Relaxed surfaces of ScHf3B8 (P6/mmm)

Miller indices refer to the conventional cell with roughly a = 6.3 Å, c = 3.5 Å. A slab's termination, or an adsorbate's site, needn't be the most stable one. Unless it was free, the lattice is the bulk crystal's, which may come from another functional.

A (20-21) slab (40 B, 15 Hf and 5 Sc atoms), relaxed in r2SCAN:
60
Lattice="6.274 0 0 3.137 8.8385 0 0 0 24.2862" pbc="T T F"
B 3.137 8.102 7.633
B 1.577 3.675 7.656
B 4.697 3.675 7.656
B 6.274 8.138 7.67
Sc 6.274 5.505 7.751
Hf 1.566 1.089 7.857
Hf 4.708 1.089 7.857
Hf 3.137 5.491 7.859
B 3.137 3.059 8.18
B 6.274 3.07 8.179
B 4.702 7.502 8.18
B 7.846 7.502 8.18
B 3.137 1.896 9.628
B 6.274 1.9 9.627
B 4.708 6.319 9.617
B 7.84 6.319 9.617
Hf 1.567 3.829 10.042
Hf 4.707 3.829 10.042
Hf 3.137 8.249 10.046
Sc 6.274 8.246 10.041
B 1.569 1.333 10.335
B 4.705 1.333 10.335
B 3.137 5.754 10.326
B 6.274 5.758 10.333
B 1.568 0.226 11.789
B 4.706 0.226 11.789
B 3.137 4.654 11.793
B 6.274 4.652 11.789
Sc 3.137 2.158 12.143
Hf 6.274 2.158 12.143
Hf 4.706 6.577 12.143
Hf 7.843 6.577 12.143
B 1.568 4.09 12.497
B 4.706 4.09 12.497
B 3.137 8.503 12.497
B 6.274 8.501 12.493
B 1.569 2.983 13.951
B 4.705 2.983 13.951
B 3.137 7.397 13.954
B 6.274 7.401 13.96
Hf 1.567 0.487 14.244
Hf 4.707 0.487 14.244
Sc 3.137 4.909 14.245
Hf 6.274 4.906 14.24
B 3.137 2.42 14.658
B 6.274 2.417 14.659
B 4.703 6.835 14.67
B 7.845 6.835 14.67
B 6.274 1.247 16.108
B 3.137 1.258 16.106
B 4.709 5.653 16.106
B 7.839 5.653 16.106
Hf 1.566 3.227 16.43
Hf 4.708 3.227 16.43
Hf 6.274 7.664 16.428
Sc 3.137 7.65 16.535
B 1.577 0.641 16.63
B 4.697 0.641 16.63
B 3.137 5.017 16.616
B 6.274 5.053 16.653

A (11-21) slab (40 B, 15 Hf and 5 Sc atoms), relaxed in r2SCAN with the first 24 atoms held:
60
Lattice="7.1772 0 0 -1.0495 7.1001 0 0 0 25.4935" pbc="T T F"
B 5.604 0.947 10.998
B 4.232 2.131 10.998
Hf 6.449 3.315 10.998
B 1.49 4.498 10.998
B 0.118 5.682 10.998
Hf 2.336 6.865 10.998
Sc 0.643 0.745 12.164
B 2.86 1.929 12.165
B 1.49 3.111 12.165
Hf 3.707 4.295 12.164
B 5.925 5.48 12.163
B 4.554 6.662 12.163
B 2.86 0.543 13.33
Hf 5.078 1.726 13.33
B 0.119 2.909 13.33
B 5.925 4.093 13.33
Hf 0.965 5.276 13.33
B 3.182 6.459 13.33
B 1.49 0.341 14.495
B 0.119 1.523 14.495
Sc 2.336 2.707 14.496
B 4.553 3.89 14.497
B 3.182 5.073 14.497
Hf 5.4 6.257 14.496
Sc 3.419 3.962 7.466
Hf 0.356 0.413 7.569
B 2.527 1.659 7.662
B 1.271 2.743 7.662
B 5.62 5.238 7.691
B 4.36 6.325 7.691
B 2.543 0.166 8.611
Hf 4.751 1.342 8.64
B -0.207 2.54 8.611
B 5.612 3.747 8.64
Hf 0.632 4.896 8.64
B 2.886 6.099 8.64
B 6.989 1.163 9.842
B 4.239 3.534 9.827
B 2.876 4.71 9.827
B 0.128 7.084 9.842
Hf 2.016 2.336 9.906
Sc 5.082 5.888 9.924
Hf 3.704 0.129 15.58
Hf -0.414 3.683 15.58
B 5.914 1.318 15.659
B 4.548 2.496 15.664
B 1.805 4.864 15.664
B 0.439 6.043 15.659
Hf 0.964 1.117 16.854
B 3.176 2.291 16.869
B 1.802 3.477 16.869
Sc 4.03 4.67 16.915
B 6.249 5.839 16.881
B 4.863 7.036 16.881
B 3.171 0.823 17.832
B 0.351 3.257 17.832
B 6.275 4.346 17.832
B 3.382 6.843 17.832
Hf 5.369 2.05 17.928
Hf 1.243 5.612 17.928

A (10-11) slab (64 B, 24 Hf and 8 Sc atoms), relaxed in r2SCAN with the first 36 atoms held:
96
Lattice="7.1772 0 0 1.6928 11.286 0 0 0 26.7352" pbc="T T F"
B 3.909 0.157 11.412
B 2.539 2.977 11.412
B 1.167 5.8 11.412
B 6.974 8.62 11.412
Hf 6.128 1.234 11.901
Hf 4.757 4.055 11.901
Hf 3.386 6.877 11.901
Hf 2.014 9.698 11.901
B 1.169 2.311 12.389
B 6.974 5.134 12.389
B 5.604 7.954 12.389
B 4.232 10.777 12.389
B 1.169 0.568 12.878
B 6.974 3.389 12.879
B 5.604 6.211 12.878
B 4.232 9.032 12.879
Sc 3.386 1.645 13.368
Hf 2.014 4.467 13.368
Sc 7.82 7.288 13.368
Hf 6.449 10.11 13.368
B 5.602 2.722 13.857
B 4.232 5.544 13.857
B 2.86 8.365 13.857
B 8.667 11.187 13.857
B 5.602 0.98 14.346
B 4.232 3.799 14.346
B 2.86 6.623 14.346
B 1.49 9.442 14.346
Hf 0.643 2.057 14.835
Hf 6.449 4.878 14.835
Hf 5.078 7.699 14.835
Hf 3.707 10.521 14.835
B 4.232 0.314 15.323
B 2.862 3.133 15.323
B 1.49 5.957 15.323
B 7.297 8.776 15.323
Sc 4.547 5.699 7.556
Hf 3.183 8.532 7.647
B 2.25 1.11 8.236
B 0.876 3.891 8.206
B 6.672 6.714 8.199
B 5.309 9.57 8.167
B 5.324 7.83 8.431
B 6.694 4.999 8.495
B 3.969 10.64 8.526
B 0.9 2.173 8.571
Hf 1.683 6.061 8.928
Hf 4.419 0.411 8.954
Hf 3.028 3.203 8.975
Hf 7.489 8.879 8.995
B 5.28 4.287 9.392
B 3.904 7.125 9.443
B 2.527 9.964 9.411
B 6.661 1.491 9.455
B 5.283 2.557 9.89
B 3.917 5.381 9.92
B 2.54 8.209 9.934
B 8.328 11.04 9.893
Sc 1.664 0.814 10.479
Hf 7.481 3.633 10.478
Sc 6.114 6.456 10.483
Hf 4.75 9.276 10.483
B 3.916 1.899 10.916
B 2.538 4.716 10.909
B 1.166 7.542 10.92
B 6.976 10.373 10.922
B 2.856 1.381 15.812
B 1.492 4.21 15.823
B 7.298 7.039 15.818
B 5.92 9.858 15.819
Sc 5.096 2.48 16.252
Hf 3.713 5.295 16.254
Sc 2.357 8.122 16.256
Hf 8.17 10.939 16.264
B 7.3 3.539 16.817
B 5.922 6.367 16.802
B 4.553 9.204 16.833
B 1.5 0.715 16.851
B 7.309 1.788 17.329
B 5.934 4.625 17.292
B 4.554 7.468 17.341
B 3.175 10.264 17.282
Hf 2.36 2.872 17.731
Hf 3.722 0.062 17.787
Hf 0.963 5.714 17.797
Hf 6.796 8.538 17.766
B 5.863 1.113 18.198
B 1.757 9.581 18.168
B 4.503 3.939 18.31
B 3.142 6.749 18.25
B 4.517 2.178 18.534
B 1.801 7.882 18.508
B 7.564 10.64 18.518
B 3.165 5.044 18.58
Hf 5.294 6.054 19.096
Sc 6.651 3.217 19.163

A (30-31) slab (56 B, 21 Hf and 7 Sc atoms), relaxed in r2SCAN with the first 30 atoms held:
84
Lattice="6.274 0 0 3.137 11.7841 0 0 0 26.251" pbc="T T F"
Hf 1.569 1.84 11.518
Hf 4.706 1.84 11.518
B 3.137 3.804 11.518
B 6.274 3.805 11.517
B 3.137 11.66 11.518
B 6.274 11.66 11.519
B 4.707 7.315 12.321
B 7.842 7.315 12.321
Hf 3.137 9.279 12.322
Sc 6.274 9.279 12.322
B 4.707 11.243 12.322
B 7.842 11.243 12.322
B 3.137 2.969 13.127
B 6.274 2.969 13.125
Hf 1.569 4.933 13.125
Hf 4.706 4.933 13.125
B 3.137 6.897 13.125
B 6.274 6.898 13.124
Sc 3.137 0.588 13.929
Hf 6.274 0.588 13.929
B 1.57 2.551 13.93
B 4.704 2.551 13.93
B 4.707 10.408 13.929
B 7.842 10.408 13.929
B 3.137 6.062 14.734
B 6.274 6.062 14.733
Hf 4.706 8.026 14.733
Hf 7.843 8.026 14.733
B 3.137 9.99 14.733
B 6.274 9.991 14.732
Sc 3.137 11.713 7.488
B 4.712 9.938 7.644
B 7.836 9.938 7.644
Hf 6.274 11.703 7.579
Hf 4.703 7.434 8.308
Hf 7.845 7.434 8.308
B 3.137 9.43 8.277
B 6.274 9.429 8.279
B 3.137 5.588 8.415
B 6.274 5.64 8.447
B 1.58 1.133 9.113
B 4.694 1.133 9.113
Hf 3.137 3.126 9.137
Sc 6.274 3.126 9.059
B 1.572 5.106 9.073
B 4.702 5.107 9.073
B 3.137 0.709 9.893
B 6.274 0.724 9.876
B 3.137 8.558 9.899
B 6.274 8.556 9.902
Hf 4.707 10.543 9.961
Hf 7.841 10.543 9.961
B 1.566 4.224 10.705
B 4.708 4.224 10.705
B 4.705 8.136 10.697
B 7.843 8.136 10.697
Hf 3.137 6.186 10.758
Sc 6.274 6.187 10.755
Sc 3.137 3.68 15.486
Hf 6.274 3.682 15.489
B 1.572 5.664 15.547
B 4.702 5.664 15.547
B 1.568 1.721 15.569
B 4.706 1.721 15.569
B 3.137 1.306 16.371
B 6.274 1.308 16.365
B 3.137 9.095 16.369
B 6.274 9.105 16.36
Hf 4.701 11.059 16.372
Hf 7.846 11.058 16.372
B 4.713 8.623 17.028
B 7.834 8.623 17.028
Hf 6.274 6.809 17.139
B 1.566 4.811 17.16
B 4.708 4.811 17.161
Sc 3.137 6.816 17.25
B 3.137 4.315 17.785
B 6.274 4.35 17.815
Hf 1.57 2.557 17.944
Hf 4.705 2.557 17.945
B 3.137 0.481 18.079
B 6.274 0.49 18.057
B 1.568 0.261 18.512
B 4.706 0.26 18.512
